Relaxed structures from a DFT study of S substituting for Co at the Σ3 (112)[1-10] symmetric tilt grain boundary in fluorite CoSi2

They can include metastable forms and reference structures, such as a clean host or a free molecule. Learned potentials proposed many of the starting structures, and made any amorphous part.

A periodic cell (Co65SSi132), relaxed in r2SCAN with the first 27 atoms held:
198
Lattice="11.276 0 0 0 9.2068 0 0 0 24.1439" pbc="T T T"
Si 0.94 2.665 0.966
Si 4.698 2.665 0.966
Si 8.457 2.665 0.966
Co 0.94 4.941 1.145
Co 4.698 4.941 1.145
Co 8.457 4.941 1.145
Si 0.94 7.253 1.174
Si 4.698 7.253 1.174
Si 8.457 7.253 1.174
Si 0.94 2.049 22.768
Si 4.698 2.049 22.768
Si 8.457 2.049 22.768
Si 0.94 6.707 22.861
Si 4.698 6.707 22.861
Si 8.457 6.707 22.861
Co 0.94 4.336 22.952
Co 4.698 4.336 22.952
Co 8.457 4.336 22.952
Si 2.819 5.311 23.992
Si 6.578 5.311 23.992
Si 10.336 5.311 23.992
Co 2.819 7.699 24.004
Co 6.578 7.699 24.004
Co 10.336 7.699 24.004
Si 2.819 0.884 24.141
Si 6.578 0.884 24.141
Si 10.336 0.884 24.141
Co 2.818 1.844 1.998
Co 6.576 1.843 1.997
Co 10.338 1.843 1.997
Si 2.818 8.717 2.092
Si 6.576 8.715 2.092
Si 10.337 8.715 2.092
Si 2.819 4.165 2.208
Si 6.576 4.163 2.203
Si 10.338 4.163 2.203
Si 0.94 1.115 3.186
Si 4.695 1.116 3.185
Si 8.456 1.111 3.172
Co 0.94 8.038 3.243
Co 4.696 8.038 3.243
Co 8.456 8.034 3.241
Si 0.943 5.698 3.267
Si 4.693 5.698 3.267
Si 8.457 5.695 3.269
Si 6.573 2.595 4.249
Si 10.34 2.595 4.25
Si 2.819 2.601 4.252
Co 2.818 4.915 4.35
Co 6.57 4.909 4.344
Co 10.342 4.909 4.343
Si 2.817 7.222 4.336
Si 6.575 7.219 4.328
Si 10.336 7.218 4.327
Co 8.456 1.832 5.332
Co 0.944 1.847 5.351
Co 4.693 1.847 5.351
Si 0.942 4.145 5.432
Si 4.693 4.145 5.431
Si 8.456 4.127 5.385
Si 0.941 8.75 5.414
Si 4.695 8.749 5.415
Si 8.455 8.737 5.413
Si 6.574 1.061 6.428
Si 10.337 1.061 6.428
Si 2.817 1.074 6.46
Si 2.816 5.668 6.515
Si 6.555 5.661 6.51
Si 10.354 5.661 6.51
Co 2.817 7.974 6.501
Co 6.57 7.962 6.492
Co 10.34 7.962 6.492
Si 0.942 2.577 7.543
Si 4.689 2.577 7.544
Si 8.454 2.581 7.515
Co 8.454 4.889 7.547
Co 0.954 4.885 7.632
Co 4.678 4.885 7.631
Si 0.942 7.188 7.572
Si 4.691 7.188 7.572
Si 8.455 7.194 7.565
Co 6.576 1.797 8.602
Co 10.331 1.797 8.602
Si 6.588 4.103 8.642
Si 10.319 4.104 8.642
Si 2.815 8.718 8.647
Si 6.568 8.709 8.633
Si 10.339 8.709 8.633
Co 2.816 1.814 8.653
Si 2.815 4.115 8.72
Si 0.928 1.016 9.714
Si 4.702 1.016 9.713
Si 8.453 1.03 9.666
Si 8.453 5.623 9.677
Si 0.921 5.582 9.789
Si 4.709 5.582 9.788
Co 0.931 7.921 9.776
Co 4.698 7.921 9.776
Co 8.453 7.968 9.777
Si 6.624 2.445 10.74
Si 10.28 2.446 10.74
Si 2.814 7.136 10.693
Si 6.584 7.124 10.684
Si 10.321 7.125 10.685
Si 2.814 2.452 10.783
Co 6.657 4.829 10.827
Co 10.246 4.829 10.826
Co 2.814 4.817 11.032
Si 0.792 3.891 11.779
Si 4.836 3.888 11.78
Co 8.451 1.531 11.958
Co 0.928 1.613 11.984
Co 4.698 1.611 11.984
Si 8.453 3.87 12.016
Si 8.453 8.388 12.015
Si 0.914 8.469 11.982
Si 4.718 8.467 11.982
Si 2.813 6.935 13.036
Si 6.595 6.661 13.051
Si 10.309 6.662 13.051
Si 2.814 1.935 13.214
Co 6.516 4.388 13.242
Co 10.391 4.389 13.244
S 2.813 4.47 13.221
Si 6.595 2.063 13.254
Si 10.307 2.064 13.254
Co 8.452 7.45 14.077
Co 0.934 7.455 14.065
Co 4.694 7.453 14.064
Si 0.905 0.573 14.176
Si 4.723 0.572 14.176
Si 8.452 0.563 14.154
Si 8.453 5.117 14.273
Si 0.846 5.185 14.334
Si 4.785 5.183 14.333
Co 6.582 1.244 15.325
Co 10.323 1.245 15.325
Co 2.814 1.276 15.311
Si 2.815 8.188 15.293
Si 6.58 8.161 15.269
Si 10.325 8.161 15.269
Si 6.582 3.569 15.354
Si 10.323 3.569 15.355
Si 2.814 3.466 15.627
Si 8.454 6.647 16.324
Si 0.939 6.678 16.347
Si 4.692 6.678 16.347
Si 8.452 2.024 16.437
Co 0.957 4.347 16.406
Co 4.673 4.346 16.406
Co 8.453 4.336 16.423
Si 0.896 2.003 16.453
Si 4.733 2.002 16.453
Co 2.816 7.399 17.433
Co 6.576 7.385 17.43
Co 10.332 7.386 17.43
Si 2.817 0.491 17.494
Si 6.583 0.478 17.495
Si 10.327 0.478 17.497
Si 2.816 5.112 17.55
Si 6.572 5.079 17.507
Si 10.335 5.08 17.507
Si 8.455 8.141 18.53
Si 0.932 8.151 18.536
Si 4.7 8.15 18.537
Co 0.935 1.24 18.602
Co 4.699 1.239 18.602
Co 8.455 1.238 18.603
Si 0.937 3.547 18.582
Si 4.697 3.547 18.582
Si 8.455 3.54 18.58
Si 2.818 6.598 19.616
Si 6.578 6.588 19.604
Si 10.334 6.588 19.604
Si 2.816 1.993 19.695
Si 6.576 1.991 19.693
Si 10.332 1.991 19.693
Co 2.817 4.287 19.688
Co 6.574 4.281 19.677
Co 10.336 4.282 19.676
Si 8.457 0.448 20.73
Si 0.94 0.452 20.73
Si 4.698 0.452 20.731
Si 8.455 5.055 20.745
Co 0.937 7.349 20.693
Co 4.701 7.349 20.694
Co 8.458 7.347 20.692
Si 0.937 5.057 20.752
Si 4.698 5.057 20.752
Si 2.819 8.117 21.724
Si 6.58 8.115 21.725
Si 10.335 8.116 21.725
Si 2.819 3.582 21.837
Si 6.578 3.583 21.834
Si 10.336 3.583 21.833
Co 2.819 1.181 21.914
Co 6.578 1.185 21.913
Co 10.336 1.185 21.912

A periodic cell (Co65SSi132), relaxed in r2SCAN with the first 27 atoms held:
198
Lattice="11.276 0 0 0 9.2068 0 0 0 24.1439" pbc="T T T"
Si 0.94 2.665 0.966
Si 4.698 2.665 0.966
Si 8.457 2.665 0.966
Co 0.94 4.941 1.145
Co 4.698 4.941 1.145
Co 8.457 4.941 1.145
Si 0.94 7.253 1.174
Si 4.698 7.253 1.174
Si 8.457 7.253 1.174
Si 0.94 2.049 22.768
Si 4.698 2.049 22.768
Si 8.457 2.049 22.768
Si 0.94 6.707 22.861
Si 4.698 6.707 22.861
Si 8.457 6.707 22.861
Co 0.94 4.336 22.952
Co 4.698 4.336 22.952
Co 8.457 4.336 22.952
Si 2.819 5.311 23.992
Si 6.578 5.311 23.992
Si 10.336 5.311 23.992
Co 2.819 7.699 24.004
Co 6.578 7.699 24.004
Co 10.336 7.699 24.004
Si 2.819 0.884 24.141
Si 6.578 0.884 24.141
Si 10.336 0.884 24.141
Co 2.819 1.826 1.993
Co 6.579 1.831 1.992
Co 10.336 1.831 1.992
Si 2.819 8.698 2.1
Si 6.578 8.699 2.098
Si 10.334 8.699 2.099
Si 2.819 4.14 2.193
Si 6.577 4.145 2.202
Si 10.336 4.146 2.202
Si 0.936 1.083 3.159
Si 4.699 1.083 3.159
Si 8.456 1.083 3.167
Si 0.937 5.662 3.271
Si 4.699 5.662 3.271
Si 8.456 5.661 3.276
Co 0.935 8.007 3.251
Co 4.701 8.006 3.25
Co 8.456 8.008 3.251
Si 2.819 2.542 4.252
Si 6.579 2.543 4.253
Si 10.333 2.544 4.253
Co 2.818 4.857 4.332
Si 2.818 7.168 4.321
Si 6.58 7.168 4.339
Si 10.332 7.168 4.339
Co 6.577 4.859 4.352
Co 10.336 4.859 4.352
Co 0.934 1.752 5.333
Co 4.703 1.752 5.333
Co 8.456 1.76 5.341
Si 0.937 4.057 5.4
Si 4.699 4.057 5.399
Si 8.457 4.059 5.412
Si 0.934 8.655 5.439
Si 4.7 8.655 5.439
Si 8.454 8.654 5.443
Si 2.818 0.961 6.413
Si 6.585 0.965 6.433
Si 10.326 0.964 6.434
Si 2.816 5.581 6.476
Si 6.572 5.561 6.528
Si 10.336 5.56 6.529
Co 2.817 7.859 6.514
Co 6.575 7.865 6.526
Co 10.333 7.865 6.526
Si 0.904 2.424 7.524
Si 4.728 2.423 7.524
Si 8.453 2.458 7.547
Co 0.958 4.755 7.611
Co 4.675 4.755 7.61
Co 8.454 4.768 7.606
Si 0.935 7.077 7.584
Si 4.697 7.077 7.583
Si 8.454 7.073 7.616
Si 2.817 3.857 8.385
Co 2.816 1.644 8.608
Co 6.577 1.655 8.632
Co 10.332 1.656 8.631
Si 6.587 3.967 8.667
Si 10.32 3.968 8.666
Si 2.814 8.563 8.662
Si 6.573 8.562 8.688
Si 10.331 8.562 8.688
Si 0.905 0.865 9.722
Si 4.727 0.865 9.723
Si 8.455 0.913 9.745
Si 0.838 5.484 9.717
Si 4.791 5.484 9.716
Si 8.452 5.46 9.787
Co 0.956 7.752 9.834
Co 4.67 7.751 9.834
Co 8.451 7.827 9.836
Si 2.816 2.087 10.752
Si 6.587 2.36 10.754
Si 10.318 2.36 10.754
Co 6.529 4.704 10.85
Co 10.375 4.703 10.848
Si 6.593 7.013 10.78
Si 10.31 7.013 10.78
Si 2.813 7.166 10.831
S 2.813 4.59 10.864
Co 0.936 1.553 11.969
Co 4.696 1.552 11.969
Co 8.454 1.557 11.994
Si 8.452 3.898 11.964
Si 0.86 8.446 12.033
Si 4.771 8.445 12.033
Si 8.454 8.421 12.04
Si 0.735 3.791 12.199
Si 4.893 3.792 12.2
Co 2.815 4.548 13.07
Si 2.816 2.195 13.22
Si 2.813 6.849 13.202
Si 6.582 6.776 13.194
Si 10.322 6.777 13.194
Si 6.599 2.179 13.283
Si 10.309 2.18 13.283
Co 6.658 4.517 13.348
Co 10.249 4.518 13.346
Si 0.926 0.693 14.187
Si 4.703 0.692 14.187
Si 8.453 0.678 14.199
Co 0.924 7.599 14.154
Co 4.704 7.597 14.154
Co 8.452 7.598 14.163
Si 0.935 5.266 14.266
Si 4.696 5.264 14.268
Si 8.453 5.279 14.399
Co 2.815 1.405 15.304
Si 2.814 3.725 15.286
Si 2.815 8.315 15.313
Si 6.574 8.281 15.334
Si 10.331 8.282 15.334
Co 6.578 1.356 15.36
Co 10.328 1.356 15.36
Si 6.589 3.669 15.416
Si 10.318 3.67 15.415
Si 0.942 2.132 16.436
Si 4.69 2.131 16.436
Co 0.957 4.448 16.4
Co 4.674 4.446 16.401
Si 0.94 6.758 16.36
Si 4.688 6.757 16.361
Si 8.453 6.76 16.398
Si 8.454 2.122 16.465
Co 8.454 4.437 16.513
Si 2.816 0.585 17.472
Si 6.573 0.561 17.51
Si 10.335 0.562 17.509
Si 2.817 5.179 17.512
Si 6.547 5.165 17.531
Si 10.362 5.167 17.53
Co 2.815 7.487 17.454
Co 6.566 7.466 17.479
Co 10.341 7.467 17.48
Co 0.942 1.318 18.599
Co 4.69 1.316 18.598
Co 8.455 1.297 18.617
Si 0.942 3.62 18.564
Si 4.691 3.619 18.565
Si 8.454 3.59 18.626
Si 0.943 8.225 18.553
Si 4.689 8.224 18.552
Si 8.454 8.21 18.558
Si 2.817 6.648 19.609
Si 6.573 6.636 19.627
Si 10.338 6.637 19.627
Si 2.817 2.05 19.697
Si 6.57 2.039 19.7
Si 10.34 2.04 19.7
Co 2.817 4.341 19.677
Co 6.566 4.329 19.69
Co 10.344 4.33 19.69
Si 0.942 0.489 20.72
Si 4.696 0.489 20.72
Si 8.457 0.48 20.733
Co 0.942 7.387 20.705
Co 4.696 7.387 20.705
Co 8.456 7.379 20.707
Si 0.943 5.094 20.758
Si 4.691 5.093 20.758
Si 8.456 5.088 20.758
Si 2.82 8.146 21.737
Si 6.577 8.141 21.736
Si 10.338 8.142 21.736
Si 2.819 3.604 21.828
Si 6.575 3.601 21.836
Si 10.339 3.6 21.836
Co 2.819 1.209 21.906
Co 6.577 1.204 21.91
Co 10.338 1.204 21.91

A periodic cell (Co65SSi132), relaxed in r2SCAN with the first 27 atoms held:
198
Lattice="11.276 0 0 0 9.2068 0 0 0 24.1439" pbc="T T T"
Si 0.94 2.665 0.966
Si 4.698 2.665 0.966
Si 8.457 2.665 0.966
Co 0.94 4.941 1.145
Co 4.698 4.941 1.145
Co 8.457 4.941 1.145
Si 0.94 7.253 1.174
Si 4.698 7.253 1.174
Si 8.457 7.253 1.174
Si 0.94 2.049 22.768
Si 4.698 2.049 22.768
Si 8.457 2.049 22.768
Si 0.94 6.707 22.861
Si 4.698 6.707 22.861
Si 8.457 6.707 22.861
Co 0.94 4.336 22.952
Co 4.698 4.336 22.952
Co 8.457 4.336 22.952
Si 2.819 5.311 23.992
Si 6.578 5.311 23.992
Si 10.336 5.311 23.992
Co 2.819 7.699 24.004
Co 6.578 7.699 24.004
Co 10.336 7.699 24.004
Si 2.819 0.884 24.141
Si 6.578 0.884 24.141
Si 10.336 0.884 24.141
Co 2.819 1.862 2.008
Co 6.577 1.86 2.011
Co 10.336 1.862 2.007
Si 2.818 8.736 2.087
Si 6.577 8.735 2.085
Si 10.335 8.736 2.088
Si 2.82 4.189 2.206
Si 6.577 4.186 2.206
Si 10.336 4.188 2.206
Si 0.938 1.159 3.209
Si 4.696 1.161 3.216
Si 8.456 1.161 3.215
Co 0.938 8.077 3.24
Co 4.697 8.079 3.239
Co 8.455 8.079 3.24
Si 0.939 5.743 3.259
Si 4.697 5.744 3.258
Si 8.456 5.744 3.258
Si 2.817 2.661 4.259
Si 6.577 2.66 4.264
Si 10.338 2.662 4.259
Co 2.819 4.977 4.334
Co 6.576 4.976 4.333
Co 10.333 4.978 4.334
Si 2.819 7.292 4.337
Si 6.576 7.29 4.337
Si 10.333 7.292 4.336
Co 0.939 1.934 5.378
Co 4.691 1.941 5.387
Co 8.463 1.942 5.386
Si 0.938 4.233 5.404
Si 4.697 4.234 5.413
Si 8.454 4.235 5.413
Si 0.94 8.843 5.401
Si 4.699 8.847 5.396
Si 8.455 8.848 5.396
Si 2.818 1.194 6.495
Si 6.577 1.197 6.487
Si 10.334 1.196 6.495
Si 2.817 5.79 6.48
Si 6.576 5.791 6.484
Si 10.336 5.791 6.48
Co 2.822 8.095 6.494
Co 6.577 8.1 6.49
Co 10.332 8.096 6.495
Si 0.936 2.735 7.538
Si 4.69 2.721 7.573
Si 8.458 2.721 7.572
Co 0.938 5.026 7.564
Co 4.698 5.035 7.566
Co 8.455 5.036 7.566
Si 0.938 7.329 7.56
Si 4.704 7.339 7.566
Si 8.448 7.34 7.567
Si 2.828 4.297 8.642
Si 6.576 4.279 8.647
Si 10.324 4.298 8.642
Si 2.83 8.865 8.632
Si 6.575 8.888 8.628
Si 10.319 8.866 8.632
Co 2.799 1.974 8.719
Co 6.575 1.979 8.683
Co 10.349 1.975 8.72
Si 0.936 1.162 9.607
Si 0.938 5.776 9.693
Si 4.713 5.809 9.688
Si 8.437 5.808 9.688
Co 0.935 8.087 9.745
Si 4.703 1.202 9.758
Si 8.446 1.202 9.759
Co 4.71 8.137 9.768
Co 8.438 8.137 9.769
Si 2.84 7.345 10.692
Si 6.574 7.34 10.718
Si 10.308 7.344 10.691
Si 6.573 2.653 10.848
Si 2.886 2.822 10.779
Si 10.26 2.82 10.781
Co 2.838 5.109 10.844
Co 6.573 5.053 10.834
Co 10.312 5.109 10.845
Si 0.936 4.104 11.727
Si 4.726 4.193 11.74
Si 8.423 4.195 11.739
Co 4.621 1.825 12.027
Co 8.521 1.828 12.028
Si 4.661 8.545 11.998
Si 8.488 8.546 11.998
S 0.934 1.014 12.132
Si 0.938 8.021 12.088
Si 2.844 6.357 12.996
Si 10.303 6.358 12.997
Si 6.573 6.45 12.99
Co 2.848 3.988 13.051
Co 10.3 3.99 13.052
Co 6.576 4.09 13.113
Si 2.772 1.788 13.299
Si 6.571 1.82 13.263
Si 10.372 1.79 13.299
Co 4.69 7.298 13.994
Co 8.456 7.3 13.994
Co 0.935 7.131 14.092
Si 4.698 0.386 14.227
Si 8.448 0.387 14.228
Si 0.935 4.828 14.2
Si 4.702 4.955 14.224
Si 8.446 4.956 14.224
Si 0.936 0.121 14.579
Si 6.573 7.977 15.222
Co 2.793 1.018 15.332
Co 10.353 1.019 15.332
Co 6.573 1.063 15.328
Si 2.815 3.382 15.298
Si 6.574 3.405 15.296
Si 10.333 3.383 15.299
Si 2.854 7.901 15.258
Si 10.293 7.902 15.258
Co 4.689 4.187 16.35
Co 8.459 4.188 16.349
Si 0.938 6.443 16.348
Si 4.706 6.494 16.294
Si 8.444 6.494 16.294
Si 4.689 1.872 16.428
Si 8.458 1.872 16.427
Co 0.936 4.144 16.358
Si 0.936 1.865 16.468
Co 2.826 7.228 17.423
Co 6.575 7.248 17.391
Co 10.324 7.229 17.423
Si 2.823 0.336 17.522
Si 10.329 0.336 17.521
Si 6.577 0.351 17.499
Si 2.811 4.926 17.469
Si 6.574 4.94 17.465
Si 10.336 4.927 17.469
Si 4.697 3.441 18.548
Si 8.457 3.441 18.548
Si 0.936 8.016 18.503
Si 4.702 8.028 18.503
Si 8.447 8.029 18.502
Co 0.938 1.119 18.612
Co 4.698 1.132 18.594
Co 8.454 1.133 18.594
Si 0.939 3.433 18.566
Si 2.82 6.494 19.606
Si 6.577 6.504 19.587
Si 10.335 6.494 19.605
Si 2.817 1.904 19.684
Si 6.575 1.911 19.676
Si 10.333 1.905 19.684
Co 2.819 4.192 19.661
Co 6.577 4.2 19.652
Co 10.334 4.193 19.662
Si 0.94 0.391 20.749
Si 4.7 0.396 20.738
Si 8.457 0.396 20.738
Si 0.938 4.992 20.723
Si 4.698 4.995 20.723
Si 8.454 4.995 20.723
Co 0.94 7.286 20.682
Co 4.702 7.291 20.679
Co 8.454 7.291 20.678
Si 2.822 8.074 21.707
Si 6.578 8.076 21.709
Si 10.335 8.074 21.707
Si 2.821 3.552 21.833
Si 6.578 3.555 21.828
Si 10.336 3.552 21.834
Co 2.821 1.151 21.92
Co 6.578 1.155 21.915
Co 10.335 1.151 21.92

A periodic cell (Co65SSi132), relaxed in r2SCAN with the first 27 atoms held:
198
Lattice="11.276 0 0 0 9.2068 0 0 0 24.1439" pbc="T T T"
Si 0.94 2.665 0.966
Si 4.698 2.665 0.966
Si 8.457 2.665 0.966
Co 0.94 4.941 1.145
Co 4.698 4.941 1.145
Co 8.457 4.941 1.145
Si 0.94 7.253 1.174
Si 4.698 7.253 1.174
Si 8.457 7.253 1.174
Si 0.94 2.049 22.768
Si 4.698 2.049 22.768
Si 8.457 2.049 22.768
Si 0.94 6.707 22.861
Si 4.698 6.707 22.861
Si 8.457 6.707 22.861
Co 0.94 4.336 22.952
Co 4.698 4.336 22.952
Co 8.457 4.336 22.952
Si 2.819 5.311 23.992
Si 6.578 5.311 23.992
Si 10.336 5.311 23.992
Co 2.819 7.699 24.004
Co 6.578 7.699 24.004
Co 10.336 7.699 24.004
Si 2.819 0.884 24.141
Si 6.578 0.884 24.141
Si 10.336 0.884 24.141
Co 6.577 1.846 2.005
Co 10.338 1.846 2.004
Co 2.82 1.85 2.003
Si 2.819 8.719 2.092
Si 6.579 8.717 2.089
Si 10.335 8.717 2.089
Si 2.819 4.178 2.193
Si 6.579 4.168 2.201
Si 10.335 4.167 2.201
Si 0.937 1.121 3.188
Si 4.701 1.122 3.189
Si 8.457 1.119 3.188
Co 0.937 8.042 3.243
Co 4.701 8.043 3.242
Co 8.457 8.044 3.242
Si 0.936 5.709 3.257
Si 4.701 5.709 3.257
Si 8.456 5.702 3.261
Si 2.819 2.628 4.226
Si 6.58 2.606 4.253
Si 10.334 2.606 4.253
Co 2.819 4.931 4.341
Co 6.581 4.923 4.339
Co 10.332 4.923 4.339
Si 2.819 7.243 4.332
Si 6.584 7.228 4.328
Si 10.329 7.226 4.328
Co 8.457 1.849 5.36
Co 0.952 1.857 5.383
Co 4.686 1.857 5.384
Si 8.457 4.147 5.417
Si 0.935 4.177 5.384
Si 4.702 4.177 5.384
Si 0.912 8.739 5.4
Si 4.724 8.739 5.399
Si 8.456 8.746 5.409
Si 2.818 1.027 6.268
Si 6.604 1.06 6.445
Si 10.309 1.06 6.444
Si 2.816 5.699 6.481
Si 6.58 5.669 6.507
Si 10.329 5.668 6.507
Co 2.818 8.014 6.523
Co 6.575 7.975 6.506
Co 10.336 7.975 6.506
Si 0.762 2.669 7.452
Si 4.872 2.669 7.452
Si 8.455 2.592 7.563
Co 0.949 4.88 7.605
Co 4.684 4.88 7.605
Co 8.454 4.902 7.602
Si 0.914 7.185 7.57
Si 4.721 7.185 7.57
Si 8.455 7.196 7.583
S 2.817 1.841 8.608
Si 6.595 8.713 8.642
Si 10.314 8.714 8.643
Co 6.541 1.823 8.656
Co 10.369 1.823 8.655
Si 6.6 4.152 8.698
Si 10.309 4.152 8.697
Si 2.816 4.32 8.673
Si 2.816 8.545 8.666
Si 8.455 1.055 9.727
Si 0.911 5.62 9.777
Si 4.721 5.62 9.777
Si 8.454 5.619 9.765
Co 0.96 7.974 9.785
Co 4.671 7.974 9.785
Co 8.454 7.97 9.79
Si 0.758 0.968 9.861
Si 4.876 0.968 9.862
Si 6.578 7.159 10.706
Si 10.33 7.159 10.706
Si 6.61 2.522 10.829
Si 10.298 2.522 10.829
Co 2.815 4.83 10.835
Si 2.816 7.12 10.773
Co 6.58 4.87 10.882
Co 10.326 4.869 10.881
Si 2.816 2.583 11.082
Co 0.949 1.584 11.991
Co 4.682 1.584 11.991
Co 8.453 1.608 11.993
Si 0.886 3.968 11.957
Si 4.744 3.968 11.958
Si 8.454 3.964 11.969
Si 0.941 8.392 12.045
Si 4.693 8.391 12.045
Si 8.456 8.443 12.017
Si 2.814 6.558 13.116
Si 6.574 6.641 13.065
Si 10.332 6.642 13.066
Co 2.815 4.269 13.223
Si 6.568 2.054 13.288
Si 10.337 2.056 13.288
Co 6.58 4.38 13.278
Co 10.326 4.382 13.278
Si 2.815 1.972 13.379
Co 0.941 7.416 14.086
Co 4.689 7.416 14.086
Co 8.453 7.459 14.063
Si 0.927 0.529 14.194
Si 4.702 0.529 14.194
Si 8.453 0.57 14.168
Si 0.95 5.087 14.303
Si 4.68 5.087 14.303
Si 8.453 5.126 14.315
Co 6.57 1.22 15.342
Co 10.335 1.22 15.342
Si 2.816 8.113 15.29
Si 6.575 8.141 15.273
Si 10.331 8.142 15.273
Co 2.814 1.179 15.389
Si 2.815 3.532 15.374
Si 6.575 3.556 15.374
Si 10.331 3.557 15.374
Si 0.937 6.628 16.339
Si 4.694 6.628 16.339
Si 8.453 6.649 16.328
Si 8.453 2.015 16.439
Co 0.942 4.313 16.441
Co 4.689 4.313 16.441
Co 8.453 4.33 16.447
Si 0.933 2.001 16.454
Si 4.696 2.001 16.455
Co 2.816 7.353 17.447
Co 6.574 7.369 17.43
Co 10.333 7.369 17.431
Si 2.816 0.449 17.533
Si 6.574 0.464 17.503
Si 10.334 0.464 17.502
Si 2.815 5.058 17.519
Si 6.568 5.067 17.514
Si 10.338 5.067 17.514
Si 0.934 8.125 18.53
Si 4.697 8.124 18.53
Si 8.453 8.13 18.527
Co 0.933 1.219 18.615
Co 4.698 1.218 18.615
Co 8.454 1.223 18.601
Si 0.937 3.519 18.596
Si 4.696 3.519 18.595
Si 8.454 3.524 18.594
Si 2.818 6.571 19.617
Si 6.577 6.578 19.606
Si 10.335 6.577 19.607
Si 2.816 1.977 19.698
Si 6.577 1.98 19.695
Si 10.331 1.98 19.695
Co 2.817 4.266 19.688
Co 6.575 4.271 19.685
Co 10.334 4.271 19.685
Si 0.939 0.439 20.74
Si 4.7 0.439 20.74
Si 8.457 0.442 20.732
Si 0.937 5.049 20.748
Si 4.696 5.049 20.749
Si 8.454 5.051 20.747
Co 0.938 7.34 20.695
Co 4.699 7.34 20.694
Co 8.456 7.342 20.69
Si 2.819 8.109 21.723
Si 6.578 8.11 21.723
Si 10.335 8.11 21.723
Si 2.819 3.577 21.841
Si 6.578 3.579 21.84
Si 10.336 3.579 21.84
Co 2.819 1.179 21.915
Co 6.579 1.18 21.915
Co 10.335 1.18 21.915
